Relaxed structures from a DFT study of B on Si's site at the C core of the basal 30° Shockley partial in SiC (P63mc)

They can include metastable forms and reference structures, such as a clean host or a free molecule. Learned potentials proposed many of the starting structures, and made any amorphous part.

The defect in the dipole's cell (BC448Si447, charge -1), relaxed in r2SCAN:
896
Lattice="19.1785 -20.1684 -0.681 18.2296 20.1684 0.7312 0 0 12.3107" pbc="T T T"
Si 20.813 -2.198 0.134
C 15.391 -0.33 0.087
C 17.272 -17.956 0.193
Si 20.841 -17.332 0.197
C 20.896 -5.352 0.243
Si 19.102 -4.726 0.23
C 19.05 -2.832 0.159
C 24.431 -2.799 0.186
Si 15.482 -2.213 0.194
Si 26.207 -2.137 0.198
C 15.554 -15.434 0.286
C 20.89 -15.441 0.25
Si 19.117 -14.808 0.261
C 19.142 -12.912 0.292
C 24.504 -12.926 0.315
Si 15.586 -12.286 0.326
Si 20.928 -12.289 0.293
C 15.593 -10.402 0.326
C 20.933 -10.397 0.304
Si 17.369 -9.769 0.303
Si 22.715 -9.762 0.324
C 17.362 -7.877 0.286
C 22.706 -7.86 0.318
Si 15.581 -7.255 0.3
Si 20.918 -7.242 0.285
C 15.561 -5.373 0.273
Si 13.778 -4.744 0.313
Si 24.472 -4.695 0.279
C 13.739 -2.86 0.277
Si 10.281 -2.266 0.337
C 13.807 -12.903 0.365
C 10.258 -10.39 0.428
C 26.289 -10.404 0.385
Si 12.038 -9.771 0.377
C 12.034 -7.891 0.358
Si 10.255 -7.279 0.419
Si 26.286 -7.212 0.393
C 10.253 -5.412 0.423
C 26.281 -5.299 0.36
Si 28.073 -9.77 0.452
C 28.068 -7.856 0.478
Si 8.492 -4.768 0.497
Si 29.896 -4.699 0.544
C 8.507 -2.888 0.536
C 31.675 -5.35 0.598
C 29.941 -2.801 0.605
Si 8.735 0.254 0.594
C 3.225 -2.843 0.667
Si 5.007 -2.218 0.652
Si 31.755 -2.191 0.691
C 5.082 -0.325 0.751
C 31.882 -0.296 0.838
Si 3.335 0.313 0.779
Si 35.425 0.322 0.839
Si 30.144 0.345 0.911
C 3.43 2.204 0.875
Si 7.065 2.785 0.94
C 8.854 2.122 0.997
C 30.203 2.243 1.026
Si 33.742 2.846 0.962
C 7.094 4.685 0.998
Si 5.31 5.337 0.966
Si 7.116 7.857 1.041
Si 28.481 2.972 1.143
Si 10.704 5.283 1.12
Si 32.019 5.376 1.07
C 10.691 7.207 1.125
C 28.492 4.828 1.164
Si 26.71 5.421 1.241
C 26.71 7.298 1.233
Si 12.473 7.846 1.206
Si 28.489 7.907 1.173
C 12.466 9.751 1.216
Si 24.928 10.402 1.229
C 24.931 12.283 1.224
Si 12.474 12.921 1.249
C 24.998 2.253 1.316
Si 12.504 2.725 1.319
C 12.493 4.658 1.251
C 23.182 4.753 1.323
Si 16.073 5.345 1.327
Si 21.403 5.372 1.343
C 16.053 7.244 1.284
C 21.385 7.265 1.31
Si 17.827 7.874 1.305
Si 23.154 7.898 1.285
C 17.819 9.765 1.293
C 23.151 9.777 1.267
Si 14.249 10.387 1.262
Si 19.597 10.399 1.293
C 14.254 12.29 1.283
C 19.605 12.293 1.3
Si 17.829 12.915 1.309
Si 23.162 12.912 1.271
C 17.855 14.805 1.34
C 23.178 14.794 1.302
Si 16.084 15.438 1.34
Si 21.415 15.433 1.338
Si 25.071 0.353 1.438
C 14.338 2.186 1.419
C 19.705 2.216 1.428
Si 17.912 2.835 1.427
Si 23.221 2.865 1.372
C 17.865 4.726 1.359
C 16.135 17.334 1.401
Si 17.927 17.964 1.418
C 23.341 -0.296 1.527
Si 19.8 0.321 1.535
C 18.006 19.86 1.496
C 12.606 -0.326 1.599
C 18.055 -0.32 1.574
Si 14.397 0.293 1.573
C 19.934 -17.958 1.721
Si 18.171 -17.328 1.74
C 16.391 -2.844 1.732
C 21.728 -2.821 1.696
Si 18.144 -2.207 1.686
Si 23.498 -2.181 1.69
C 18.218 -15.438 1.794
Si 16.449 -14.804 1.825
Si 21.797 -14.815 1.798
C 21.82 -12.915 1.829
Si 18.253 -12.288 1.836
C 18.261 -10.4 1.841
Si 20.039 -9.766 1.839
C 14.695 -7.879 1.848
C 20.03 -7.87 1.826
Si 18.247 -7.249 1.817
C 18.224 -5.363 1.781
C 23.581 -5.333 1.82
Si 16.438 -4.734 1.793
Si 21.78 -4.716 1.776
C 27.207 -2.72 1.817
Si 12.816 -2.194 1.791
C 16.472 -12.912 1.856
Si 12.925 -12.273 1.915
Si 23.609 -12.294 1.851
C 12.929 -10.397 1.908
C 23.611 -10.395 1.87
Si 14.703 -9.768 1.868
Si 25.395 -9.761 1.914
C 25.388 -7.847 1.921
Si 12.914 -7.259 1.884
Si 23.598 -7.23 1.862
C 12.894 -5.378 1.867
Si 11.116 -4.746 1.943
Si 27.191 -4.654 1.905
Si 9.366 -9.771 1.976
C 9.364 -7.897 1.963
Si 7.593 -7.27 2.022
Si 28.967 -7.225 2.035
C 7.603 -5.395 2.044
C 11.068 -2.831 1.953
C 28.976 -5.317 2.052
Si 5.845 -4.745 2.106
Si 7.678 -2.249 2.115
Si 29.052 -2.159 2.145
Si 32.583 -4.723 2.161
C 5.883 -2.853 2.164
C 32.634 -2.825 2.229
Si 2.353 -2.207 2.217
C 7.84 -0.361 2.195
Si 34.435 -2.201 2.267
C 2.424 -0.312 2.295
Si 0.673 0.32 2.317
Si 6.042 0.289 2.277
Si 27.635 0.55 2.348
C 34.524 -0.305 2.366
Si 32.765 0.33 2.403
C 6.13 2.177 2.446
Si 4.352 2.82 2.431
C 29.275 -0.292 2.456
C 32.847 2.22 2.497
C 4.397 4.714 2.489
Si 9.788 2.724 2.618
Si 31.094 2.862 2.567
C 9.793 4.646 2.628
C 31.127 4.751 2.615
Si 8.006 5.307 2.56
C 8.009 7.222 2.586
C 27.62 2.369 2.706
Si 29.371 5.42 2.695
C 29.378 7.296 2.704
Si 9.796 7.845 2.652
C 9.788 9.754 2.68
Si 11.571 10.389 2.746
Si 25.851 2.918 2.826
C 25.828 4.792 2.799
Si 13.388 5.311 2.79
Si 24.054 5.398 2.845
C 13.374 7.223 2.758
C 24.044 7.283 2.822
Si 15.152 7.86 2.81
Si 20.493 7.884 2.847
Si 25.818 7.905 2.778
C 15.144 9.757 2.807
C 20.487 9.771 2.83
C 25.817 9.778 2.759
Si 16.925 10.392 2.829
Si 22.263 10.404 2.81
C 11.571 12.3 2.773
C 16.933 12.291 2.843
C 22.27 12.292 2.812
Si 15.154 12.914 2.831
Si 20.498 12.916 2.84
C 11.604 2.134 2.894
C 22.355 2.231 2.931
Si 15.229 2.815 2.942
C 15.189 4.709 2.866
C 20.527 4.736 2.894
Si 18.743 5.359 2.89
C 18.722 7.255 2.851
C 15.18 14.808 2.863
C 20.52 14.803 2.871
Si 18.753 15.436 2.889
C 18.799 17.331 2.947
C 26.054 -0.246 2.991
Si 22.442 0.336 3.047
C 17.034 2.206 2.974
Si 20.573 2.847 2.953
C 15.386 -0.332 3.119
C 20.696 -0.31 3.093
Si 17.132 0.31 3.082
C 19.047 -2.832 3.24
Si 20.81 -2.197 3.214
Si 11.786 0.248 3.241
C 17.272 -17.956 3.27
Si 20.841 -17.332 3.272
C 20.89 -15.441 3.327
Si 19.117 -14.808 3.338
C 15.561 -5.372 3.347
C 20.895 -5.352 3.322
Si 19.101 -4.726 3.309
C 13.736 -2.858 3.325
C 24.447 -2.786 3.263
Si 15.481 -2.215 3.255
Si 26.235 -2.117 3.281
C 15.555 -15.433 3.363
C 13.808 -12.903 3.443
C 19.142 -12.912 3.369
C 24.501 -12.922 3.393
Si 15.586 -12.286 3.402
Si 20.928 -12.289 3.37
C 15.593 -10.402 3.401
C 20.933 -10.397 3.381
Si 17.369 -9.769 3.38
Si 22.715 -9.763 3.402
C 12.035 -7.891 3.435
C 17.362 -7.877 3.362
C 22.706 -7.861 3.396
Si 15.581 -7.255 3.377
Si 20.917 -7.242 3.363
C 26.283 -5.299 3.436
Si 13.779 -4.745 3.381
Si 24.478 -4.689 3.356
C 10.258 -10.388 3.506
C 26.289 -10.403 3.463
Si 12.038 -9.771 3.453
Si 28.073 -9.77 3.529
Si 10.255 -7.281 3.486
Si 26.286 -7.212 3.47
C 10.25 -5.414 3.492
C 28.068 -7.855 3.555
Si 8.48 -4.786 3.585
Si 29.895 -4.7 3.627
C 8.476 -2.916 3.648
Si 10.232 -2.312 3.596
C 31.674 -5.35 3.676
C 3.225 -2.843 3.738
C 29.937 -2.803 3.695
Si 5.007 -2.218 3.72
Si 31.75 -2.187 3.776
C 5.089 -0.324 3.792
Si 3.337 0.313 3.835
Si 8.599 0.263 3.842
C 31.862 -0.293 3.934
Si 35.427 0.322 3.917
C 3.431 2.203 3.949
Si 30.104 0.353 4.006
Si 7.043 2.802 4.024
Si 33.742 2.847 4.039
Si 5.304 5.343 4.044
C 8.815 2.14 4.088
C 30.206 2.241 4.11
C 7.084 4.697 4.077
Si 32.02 5.376 4.148
Si 7.114 7.859 4.119
C 10.218 -0.507 4.156
Si 28.475 2.928 4.23
C 28.487 4.803 4.246
Si 10.701 5.293 4.196
C 10.691 7.211 4.201
C 12.502 4.685 4.329
Si 26.713 5.416 4.32
C 26.711 7.296 4.31
Si 12.474 7.846 4.282
Si 28.488 7.909 4.251
C 12.466 9.751 4.294
C 23.151 9.778 4.344
Si 14.249 10.387 4.339
Si 24.928 10.403 4.305
C 24.932 12.284 4.3
Si 12.474 12.921 4.327
Si 23.162 12.912 4.346
C 24.998 2.262 4.391
Si 12.532 2.788 4.417
Si 23.222 2.866 4.447
C 17.863 4.724 4.436
C 23.182 4.754 4.4
Si 16.071 5.343 4.404
Si 21.403 5.373 4.42
C 16.051 7.243 4.361
C 21.385 7.266 4.387
Si 17.826 7.874 4.382
Si 23.154 7.898 4.362
C 17.819 9.765 4.371
Si 19.597 10.399 4.371
C 14.255 12.29 4.36
C 19.605 12.293 4.378
Si 17.83 12.915 4.387
C 17.855 14.805 4.418
C 23.178 14.794 4.374
Si 16.084 15.438 4.417
Si 21.415 15.433 4.413
Si 25.11 0.37 4.498
C 14.355 2.191 4.493
C 19.701 2.216 4.507
Si 17.909 2.833 4.504
C 16.136 17.334 4.478
Si 17.927 17.964 4.496
C 23.361 -0.288 4.588
Si 19.788 0.32 4.613
C 18.007 19.86 4.576
C 12.838 -0.364 4.733
C 18.033 -0.318 4.653
Si 14.527 0.296 4.653
C 19.937 -17.959 4.799
Si 18.171 -17.329 4.818
C 16.378 -2.839 4.81
C 21.732 -2.818 4.771
Si 18.135 -2.206 4.764
Si 23.503 -2.173 4.762
C 18.218 -15.439 4.872
Si 16.449 -14.804 4.903
Si 21.793 -14.811 4.877
C 16.472 -12.911 4.933
C 21.819 -12.912 4.908
Si 18.253 -12.288 4.913
Si 23.609 -12.294 4.93
C 18.26 -10.4 4.919
C 23.611 -10.395 4.948
Si 14.708 -9.773 4.946
Si 20.039 -9.766 4.917
C 14.706 -7.891 4.926
C 20.029 -7.87 4.903
Si 18.244 -7.249 4.895
Si 23.598 -7.229 4.938
C 12.928 -5.414 4.945
C 18.22 -5.362 4.859
C 23.582 -5.334 4.895
Si 16.432 -4.732 4.871
Si 21.782 -4.715 4.853
C 27.198 -2.73 4.898
Si 12.872 -2.254 4.876
Si 12.925 -12.272 4.992
C 12.93 -10.395 4.985
Si 25.396 -9.76 4.992
C 9.367 -7.889 5.042
C 25.389 -7.846 4.998
Si 12.931 -7.279 4.962
Si 11.155 -4.833 5.019
Si 27.189 -4.658 4.983
C 11.167 -3.006 5.021
Si 9.367 -9.768 5.054
Si 7.591 -7.274 5.102
Si 28.966 -7.227 5.113
C 7.592 -5.404 5.127
C 28.974 -5.321 5.131
Si 5.833 -4.753 5.185
Si 32.585 -4.724 5.238
C 5.846 -2.868 5.245
Si 7.607 -2.248 5.199
Si 29.023 -2.148 5.224
C 32.639 -2.827 5.304
Si 2.36 -2.207 5.295
Si 34.437 -2.201 5.344
C 7.617 -0.356 5.299
C 2.443 -0.312 5.371
C 34.53 -0.306 5.442
Si 0.681 0.318 5.395
Si 5.934 0.305 5.371
C 29.163 -0.262 5.517
Si 32.777 0.331 5.472
C 6.103 2.19 5.527
Si 4.339 2.832 5.511
C 32.851 2.221 5.574
Si 31.098 2.864 5.641
C 4.39 4.722 5.567
Si 8.006 5.309 5.638
Si 9.803 2.738 5.688
C 9.798 4.654 5.704
C 31.128 4.752 5.692
C 8.009 7.223 5.664
Si 9.795 7.846 5.731
C 27.591 2.373 5.779
Si 29.373 5.422 5.764
C 13.374 7.227 5.839
C 29.379 7.298 5.779
C 9.788 9.755 5.758
C 25.818 9.781 5.837
Si 11.571 10.389 5.824
C 10.245 -0.513 5.897
Si 25.837 2.929 5.9
C 15.188 4.712 5.948
C 25.822 4.798 5.878
Si 13.391 5.32 5.879
Si 24.051 5.401 5.923
C 18.722 7.255 5.928
C 24.043 7.285 5.899
Si 15.153 7.862 5.888
Si 20.493 7.884 5.924
Si 25.819 7.906 5.855
C 15.145 9.758 5.885
C 20.487 9.771 5.908
Si 16.926 10.393 5.907
Si 22.264 10.404 5.888
C 11.571 12.299 5.851
C 16.934 12.291 5.921
C 22.271 12.293 5.889
Si 15.155 12.914 5.909
Si 20.499 12.916 5.918
C 15.181 14.807 5.941
C 20.521 14.804 5.949
C 25.947 -0.284 6.047
C 11.638 2.156 5.955
C 22.358 2.23 6.008
Si 15.229 2.819 6.03
Si 20.574 2.846 6.03
C 20.528 4.736 5.971
Si 18.743 5.359 5.967
Si 18.754 15.437 5.967
C 18.802 17.332 6.024
Si 22.452 0.336 6.114
Si 27.589 0.554 6.142
C 17.032 2.207 6.057
C 15.387 -0.327 6.242
C 20.701 -0.31 6.166
Si 11.869 0.266 6.197
Si 17.135 0.312 6.186
C 17.273 -17.956 6.348
C 19.047 -2.831 6.315
C 24.431 -2.799 6.341
Si 15.485 -2.213 6.349
Si 20.812 -2.198 6.289
Si 20.84 -17.332 6.352
C 15.554 -15.434 6.442
C 20.89 -15.441 6.406
Si 19.116 -14.808 6.416
C 19.142 -12.912 6.447
Si 20.927 -12.289 6.448
C 17.362 -7.877 6.441
Si 20.917 -7.242 6.44
C 15.561 -5.372 6.429
C 20.895 -5.352 6.399
Si 19.101 -4.725 6.386
Si 24.472 -4.695 6.435
C 13.737 -2.857 6.432
Si 26.207 -2.137 6.353
C 13.807 -12.903 6.521
C 24.503 -12.926 6.471
Si 15.586 -12.286 6.481
C 15.593 -10.402 6.482
C 20.933 -10.397 6.459
C 26.289 -10.403 6.541
Si 12.038 -9.77 6.533
Si 17.369 -9.769 6.459
Si 22.715 -9.762 6.48
C 12.035 -7.889 6.513
C 22.706 -7.86 6.474
Si 15.581 -7.255 6.455
Si 26.286 -7.212 6.549
C 26.281 -5.299 6.515
Si 13.779 -4.747 6.468
Si 10.253 -2.314 6.494
C 10.259 -10.389 6.584
Si 28.073 -9.77 6.607
C 28.068 -7.855 6.633
Si 10.255 -7.28 6.574
C 10.251 -5.411 6.579
Si 8.482 -4.781 6.652
Si 29.896 -4.699 6.7
C 8.488 -2.905 6.692
C 31.675 -5.35 6.753
C 3.223 -2.843 6.823
C 29.941 -2.801 6.76
Si 5.004 -2.219 6.808
Si 31.756 -2.191 6.846
Si 8.673 0.248 6.75
C 5.078 -0.326 6.908
Si 3.332 0.313 6.935
C 31.882 -0.296 6.993
Si 35.425 0.322 6.994
C 3.428 2.204 7.031
Si 30.144 0.345 7.067
C 8.849 2.116 7.146
Si 7.056 2.786 7.096
Si 33.742 2.846 7.118
Si 5.308 5.338 7.121
C 30.204 2.243 7.182
C 7.092 4.686 7.153
Si 32.019 5.376 7.226
Si 7.114 7.859 7.197
Si 28.481 2.972 7.298
C 28.492 4.828 7.319
Si 10.699 5.293 7.28
C 10.691 7.211 7.28
Si 28.489 7.907 7.329
C 12.497 4.683 7.414
Si 26.711 5.422 7.397
C 16.053 7.245 7.439
C 26.71 7.298 7.388
Si 12.474 7.848 7.362
Si 23.154 7.898 7.44
C 12.466 9.752 7.372
C 17.819 9.765 7.448
C 23.151 9.777 7.422
Si 14.25 10.387 7.418
Si 19.598 10.399 7.448
Si 24.928 10.401 7.384
C 14.255 12.29 7.438
C 24.931 12.282 7.38
Si 12.474 12.922 7.404
Si 23.161 12.911 7.426
C 24.998 2.253 7.472
Si 12.52 2.781 7.514
Si 23.221 2.865 7.528
C 17.864 4.726 7.514
C 23.182 4.753 7.478
Si 16.073 5.346 7.484
Si 21.403 5.372 7.498
C 21.385 7.265 7.465
Si 17.827 7.874 7.46
C 19.606 12.293 7.456
Si 17.83 12.915 7.464
C 17.855 14.805 7.496
C 23.177 14.793 7.458
Si 16.084 15.438 7.495
Si 21.414 15.433 7.494
Si 25.07 0.353 7.593
C 14.339 2.191 7.578
C 19.704 2.216 7.584
Si 17.912 2.835 7.583
C 16.135 17.334 7.557
Si 17.927 17.964 7.574
C 18.049 -0.319 7.734
C 23.34 -0.297 7.682
Si 19.797 0.321 7.692
C 18.007 19.86 7.652
Si 18.142 -2.207 7.843
Si 23.498 -2.181 7.845
Si 14.442 0.298 7.761
C 19.935 -17.958 7.877
Si 18.171 -17.328 7.896
C 18.218 -15.439 7.95
C 18.223 -5.362 7.937
Si 21.78 -4.716 7.932
C 16.387 -2.841 7.891
C 21.728 -2.821 7.851
C 12.659 -0.345 7.859
Si 16.449 -14.804 7.98
Si 21.797 -14.815 7.954
C 16.472 -12.912 8.011
C 21.821 -12.915 7.985
Si 18.253 -12.288 7.991
Si 23.609 -12.294 8.008
C 18.26 -10.4 7.996
C 23.611 -10.396 8.025
Si 14.703 -9.767 8.024
Si 20.039 -9.766 7.995
C 14.695 -7.878 8.004
C 20.03 -7.87 7.981
Si 12.914 -7.258 8.041
Si 18.246 -7.249 7.973
Si 23.597 -7.229 8.017
C 12.895 -5.373 8.026
C 23.581 -5.333 7.976
Si 16.436 -4.732 7.951
C 27.207 -2.72 7.973
Si 12.825 -2.222 7.969
Si 12.925 -12.272 8.07
C 12.929 -10.396 8.063
Si 9.366 -9.771 8.132
Si 25.395 -9.761 8.071
C 9.364 -7.897 8.119
C 25.388 -7.847 8.077
Si 11.114 -4.749 8.102
Si 27.191 -4.654 8.06
C 11.066 -2.828 8.109
Si 7.592 -7.272 8.179
Si 28.967 -7.225 8.19
C 7.601 -5.399 8.202
C 28.976 -5.317 8.207
Si 5.843 -4.747 8.262
Si 32.583 -4.723 8.316
C 5.88 -2.855 8.321
Si 7.672 -2.256 8.276
Si 29.052 -2.159 8.3
C 32.634 -2.825 8.384
Si 2.354 -2.207 8.373
Si 34.435 -2.201 8.423
C 7.834 -0.366 8.356
Si 6.037 0.288 8.437
C 2.426 -0.312 8.453
C 34.524 -0.305 8.522
Si 0.674 0.32 8.474
Si 27.635 0.55 8.504
C 29.275 -0.292 8.611
Si 32.765 0.33 8.558
C 6.129 2.176 8.602
Si 4.351 2.819 8.587
C 4.397 4.714 8.645
C 32.847 2.22 8.652
Si 31.094 2.862 8.722
Si 8.006 5.306 8.717
C 8.009 7.221 8.741
Si 9.788 2.722 8.781
C 9.792 4.645 8.782
C 31.127 4.751 8.771
Si 9.795 7.846 8.81
C 9.788 9.755 8.836
C 27.62 2.369 8.861
Si 29.371 5.42 8.85
C 13.375 7.227 8.917
C 29.378 7.297 8.86
Si 25.818 7.905 8.933
C 25.817 9.778 8.915
Si 11.571 10.39 8.902
C 11.571 12.3 8.928
Si 25.851 2.918 8.981
C 15.191 4.713 9.023
C 20.527 4.736 9.049
C 25.828 4.792 8.954
Si 13.391 5.319 8.96
Si 18.743 5.36 9.046
Si 24.054 5.398 9.001
C 18.721 7.255 9.006
C 24.044 7.283 8.977
Si 15.153 7.862 8.967
Si 20.493 7.884 9.002
C 15.145 9.758 8.963
C 20.487 9.771 8.986
Si 16.926 10.393 8.985
Si 22.264 10.404 8.966
C 16.933 12.291 8.998
C 22.27 12.292 8.968
Si 15.154 12.914 8.987
Si 20.498 12.916 8.996
C 15.18 14.808 9.018
C 20.52 14.803 9.027
Si 18.753 15.437 9.045
C 26.054 -0.246 9.146
C 11.606 2.137 9.051
C 17.035 2.207 9.131
C 22.355 2.23 9.086
Si 15.232 2.82 9.11
Si 20.573 2.847 9.108
C 18.799 17.331 9.103
C 20.696 -0.31 9.249
Si 22.441 0.336 9.202
C 15.382 -0.329 9.301
Si 17.131 0.311 9.251
C 17.272 -17.956 9.425
Si 20.842 -17.333 9.428
C 19.047 -2.832 9.396
C 24.447 -2.786 9.418
Si 15.48 -2.213 9.419
Si 20.81 -2.197 9.369
Si 26.235 -2.117 9.436
C 15.555 -15.433 9.519
C 20.891 -15.442 9.483
Si 19.117 -14.808 9.494
C 19.143 -12.913 9.525
C 24.502 -12.924 9.548
Si 20.928 -12.289 9.525
C 20.933 -10.397 9.536
Si 17.369 -9.769 9.536
C 17.361 -7.876 9.517
Si 15.58 -7.254 9.533
Si 20.917 -7.242 9.519
C 15.559 -5.37 9.504
C 20.895 -5.352 9.478
Si 13.777 -4.741 9.547
Si 19.101 -4.726 9.465
Si 24.478 -4.689 9.512
C 13.733 -2.85 9.5
Si 11.792 0.258 9.492
C 13.808 -12.903 9.598
Si 15.586 -12.286 9.557
C 15.593 -10.402 9.556
C 26.289 -10.404 9.619
Si 12.038 -9.77 9.608
Si 22.715 -9.763 9.558
C 12.035 -7.89 9.59
C 22.705 -7.861 9.552
Si 10.255 -7.28 9.643
Si 26.286 -7.212 9.625
C 10.25 -5.413 9.65
C 26.283 -5.299 9.591
C 10.258 -10.388 9.662
Si 28.073 -9.77 9.685
C 28.068 -7.856 9.71
Si 8.482 -4.783 9.742
C 31.674 -5.35 9.831
Si 29.895 -4.7 9.782
C 8.479 -2.914 9.803
Si 10.236 -2.3 9.763
C 3.226 -2.842 9.895
C 29.937 -2.803 9.85
Si 5.01 -2.219 9.879
Si 31.75 -2.187 9.931
C 5.096 -0.325 9.955
Si 3.341 0.312 9.994
Si 8.615 0.261 10.006
C 31.862 -0.293 10.089
Si 35.427 0.322 10.072
C 3.433 2.203 10.106
Si 30.103 0.353 10.162
C 8.816 2.136 10.243
Si 7.048 2.799 10.181
Si 33.742 2.847 10.195
C 7.086 4.694 10.232
Si 5.306 5.341 10.2
C 10.233 -0.499 10.331
C 30.206 2.241 10.266
Si 32.02 5.376 10.303
Si 7.115 7.857 10.276
Si 28.475 2.928 10.385
C 28.487 4.803 10.401
Si 10.704 5.286 10.356
C 10.692 7.208 10.357
Si 12.474 7.846 10.44
Si 28.488 7.909 10.407
C 12.466 9.751 10.45
C 24.998 2.262 10.546
C 12.502 4.676 10.488
Si 26.713 5.416 10.475
C 16.052 7.244 10.517
C 21.385 7.266 10.543
C 26.711 7.295 10.466
Si 17.827 7.874 10.538
Si 23.154 7.898 10.518
C 17.819 9.765 10.526
C 23.151 9.778 10.499
Si 14.249 10.387 10.495
Si 19.597 10.399 10.526
Si 24.929 10.403 10.462
C 14.254 12.29 10.516
C 19.605 12.293 10.534
C 24.932 12.284 10.457
Si 12.473 12.921 10.482
Si 17.83 12.915 10.543
Si 23.162 12.912 10.502
C 23.178 14.794 10.531
Si 12.525 2.764 10.605
Si 23.222 2.866 10.603
C 17.864 4.725 10.592
C 23.182 4.754 10.555
Si 16.072 5.345 10.562
Si 21.403 5.373 10.575
C 17.855 14.805 10.574
Si 16.084 15.438 10.573
Si 21.415 15.434 10.57
C 16.136 17.334 10.634
C 23.361 -0.288 10.743
Si 25.11 0.37 10.653
C 14.357 2.193 10.651
C 19.702 2.216 10.663
Si 17.91 2.834 10.662
Si 17.927 17.964 10.652
C 18.007 19.86 10.731
C 18.036 -0.318 10.812
Si 14.491 0.298 10.843
Si 19.789 0.32 10.77
C 21.732 -2.819 10.926
Si 18.136 -2.206 10.921
Si 23.503 -2.173 10.917
C 19.937 -17.959 10.954
Si 18.172 -17.329 10.973
C 18.218 -15.439 11.027
Si 21.794 -14.812 11.032
C 18.221 -5.362 11.015
C 23.582 -5.334 11.05
Si 16.432 -4.732 11.028
Si 21.782 -4.715 11.008
C 16.38 -2.84 10.968
C 12.788 -0.324 11.002
Si 16.449 -14.804 11.058
C 16.472 -12.911 11.089
C 21.819 -12.913 11.063
Si 12.925 -12.272 11.147
Si 18.253 -12.288 11.069
Si 23.609 -12.294 11.086
C 12.93 -10.395 11.14
C 18.26 -10.4 11.074
C 23.611 -10.396 11.104
Si 14.708 -9.773 11.101
Si 20.039 -9.766 11.072
Si 25.396 -9.761 11.148
C 14.706 -7.891 11.081
C 20.029 -7.87 11.059
Si 12.93 -7.279 11.118
Si 18.245 -7.249 11.051
Si 23.598 -7.23 11.093
C 12.927 -5.416 11.102
Si 27.189 -4.658 11.138
C 27.198 -2.73 11.054
Si 12.86 -2.213 11.056
Si 9.367 -9.767 11.21
C 9.367 -7.889 11.197
C 25.389 -7.847 11.154
Si 11.156 -4.825 11.177
C 11.169 -3.003 11.18
Si 7.592 -7.271 11.259
Si 28.966 -7.227 11.268
C 7.596 -5.4 11.284
C 28.974 -5.321 11.286
Si 5.836 -4.751 11.341
Si 32.585 -4.724 11.393
C 5.853 -2.866 11.402
Si 7.617 -2.243 11.359
Si 29.023 -2.148 11.379
C 32.639 -2.828 11.46
Si 2.361 -2.207 11.451
Si 34.437 -2.201 11.499
C 7.643 -0.356 11.467
C 2.444 -0.312 11.527
Si 5.954 0.303 11.533
C 34.53 -0.306 11.597
Si 0.681 0.318 11.55
Si 32.777 0.331 11.627
C 29.163 -0.262 11.672
C 6.109 2.189 11.684
C 32.851 2.221 11.729
Si 4.343 2.83 11.667
C 4.392 4.721 11.723
Si 9.839 2.703 11.849
Si 31.098 2.864 11.796
C 31.128 4.752 11.847
Si 8.014 5.299 11.794
C 8.012 7.218 11.819
C 27.591 2.373 11.935
C 9.805 4.638 11.859
Si 29.373 5.422 11.919
C 29.379 7.298 11.934
Si 9.796 7.843 11.887
C 9.789 9.754 11.913
C 25.822 4.798 12.033
Si 13.387 5.312 12.037
C 13.374 7.224 11.995
Si 15.152 7.86 12.044
Si 25.819 7.906 12.01
C 15.144 9.757 12.04
C 25.818 9.78 11.992
Si 11.571 10.389 11.979
Si 22.264 10.404 12.043
C 11.571 12.299 12.006
C 22.271 12.293 12.045
C 10.369 -0.447 12.065
C 11.645 2.046 12.105
Si 25.837 2.929 12.056
C 15.189 4.712 12.104
C 20.528 4.736 12.126
Si 18.744 5.359 12.123
Si 24.051 5.401 12.078
C 18.722 7.255 12.083
C 24.043 7.285 12.055
Si 20.494 7.884 12.08
C 20.488 9.771 12.064
Si 16.925 10.392 12.063
C 16.933 12.29 12.076
Si 15.154 12.914 12.064
Si 20.499 12.917 12.073
C 15.181 14.807 12.096
C 20.521 14.804 12.104
Si 18.754 15.437 12.122
C 25.947 -0.284 12.202
C 17.033 2.207 12.213
C 22.359 2.231 12.163
Si 15.227 2.817 12.187
Si 20.575 2.847 12.185
C 18.802 17.332 12.18
C 20.704 -0.31 12.321
B 11.855 0.234 12.309
Si 17.132 0.311 12.342
Si 22.453 0.336 12.27
Si 27.589 0.554 12.297
